Relaxed crystal structures

Ca2TiSnGe2O10 (P-1), relaxed in r2SCAN:
{"group": "P-1", "cell": {"a": 5.523, "b": 5.674, "c": 7.217, "alpha": 105.13, "beta": 102.3, "gamma": 106.74}, "sites": [["Ca", "2i", 0.3338, 0.6764, 0.7193], ["Sn", "1a", 0, 0, 0], ["Ti", "1b", 0, 0, 0.5], ["Ge", "2i", 0.3199, 0.6829, 0.2492], ["O", "2i", 0.083, 0.9336, 0.7406], ["O", "2i", 0.0805, 0.6782, 0.3765], ["O", "2i", 0.2823, 0.3711, 0.0976], ["O", "2i", 0.3171, 0.884, 0.1022], ["O", "2i", 0.3803, 0.2339, 0.5585]]}
